Relaxed surfaces of AgCsPt3Se4 (P6/mmm)

Miller indices refer to the conventional cell with roughly a = 6.3 Å, c = 7.0 Å. A slab's termination, or an adsorbate's site, needn't be the most stable one. Unless it was free, the lattice is the bulk crystal's, which may come from another functional.

A (0001) slab (4 Ag, 4 Cs, 12 Pt and 16 Se atoms), relaxed in r2SCAN+rVV10 with the first 10 atoms held:
36
Lattice="6.1651 0 0 0 10.6783 0 0 0 30.6737" pbc="T T F"
Se 3.083 1.78 13.466
Se 0 3.559 13.466
Se 0 7.119 13.466
Se 3.083 8.899 13.466
Cs 0 0 15.337
Cs 3.083 5.339 15.337
Se 3.083 1.78 17.208
Se 0 3.559 17.208
Se 0 7.119 17.208
Se 3.083 8.899 17.208
Cs 0 0 8.757
Se 3.083 1.782 10.055
Se 0 3.562 10.072
Se 0 7.117 10.072
Se 3.083 8.896 10.055
Ag 3.083 5.339 11.649
Pt 3.083 0 11.758
Pt 1.534 2.656 11.761
Pt 4.631 2.656 11.761
Pt 0 5.339 11.764
Pt 1.534 8.022 11.761
Pt 4.631 8.022 11.761
Ag 0 0 11.948
Ag 3.083 5.339 18.726
Pt 3.083 0 18.91
Pt 1.549 2.683 18.912
Pt 4.616 2.683 18.912
Pt 0 5.339 18.916
Pt 1.549 7.995 18.912
Pt 4.616 7.995 18.912
Ag 0 0 19.024
Se 3.083 1.777 20.602
Se 0 3.557 20.619
Se 0 7.121 20.619
Se 3.083 8.901 20.602
Cs 3.083 5.339 21.917

A (0001) slab (2 Ag, 2 Cs, 6 Pt and 8 Se atoms), relaxed in r2SCAN+rVV10 with the first 7 atoms held:
18
Lattice="6.1651 0 0 -3.0826 5.3391 0 0 0 28.8029" pbc="T T F"
Cs 0 0 13.466
Se 3.083 1.78 15.337
Se 0 3.559 15.337
Ag 0 0 17.039
Pt 3.083 0 17.039
Pt -1.541 2.67 17.039
Pt 1.541 2.67 17.039
Se 3.083 1.78 8.423
Se 0 3.559 8.423
Ag 0 0 9.922
Pt 3.083 0 10.082
Pt -1.541 2.67 10.082
Pt 1.541 2.67 10.082
Se 3.083 1.78 11.825
Se 0 3.559 11.825
Se 3.083 1.78 18.802
Se 0 3.559 18.802
Cs 0 0 20.094
